Hexagonal Na2ZnMnO4 from first principles

This crystal was derived from Na2ZnVO4 (P-6m2; itself a randomly generated crystal) by replacing V by Mn.

Structure relaxed by PBE in the program GPAW. Relaxed separately: the machine-learned potential SevenNet-l3i5.

Computing times, on virtual CPUs of a shared server
Method | k-points | One run
PBE (GPAW) | 11×11×3 | 2.6 min on 6 CPUs
SevenNet-l3i5 | n/a | under 1 s on 1 CPU
One run is the wall time to compute the 8-atom cell from scratch, at fixed geometry with those k-points, plus any analysis of its bands, orbitals and charges, which differs between methods.

A machine-learned potential finds that this structure, once disturbed, distorts and gains at least 36 meV per atom. The density of states is a broadened average over interpolated bands, and can be 20% or more from the value at the Fermi level itself. PBE often misses the gap of magnetic compounds like this one. The formation energy's elemental references include antiferromagnetic fcc Mn. The spins were started parallel, and another order may lie lower.

The crystal is hexagonal, P-6m2 (No. 187), with a = 3.535 Å, c = 9.750 Å. Its sites are O 2i (2/3, 1/3, 0.317), 1b (0, 0, 1/2), 1a (0, 0, 0); Na 2g (0, 0, 0.252); Mn 1f (2/3, 1/3, 1/2); Zn 1e (2/3, 1/3, 0).

Property | PBE | SevenNet-l3i5
Formation energy (eV/atom) | −1.295 | n/a
Spin moment per atom (μB) | 0.36 | n/a
Volume per atom (Å³) | 13.19 | 13.33
Bulk modulus (GPa) | n/a | 60
Density of states at E_F (states/eV per atom) | 0.53 | n/a

It has no band gap in PBE, and the states at the Fermi level are mainly Mn d and O p.

At 0 K, SevenNet-l3i5 finds it unstable, with imaginary vibration at the zone centre (down to 65i cm⁻¹).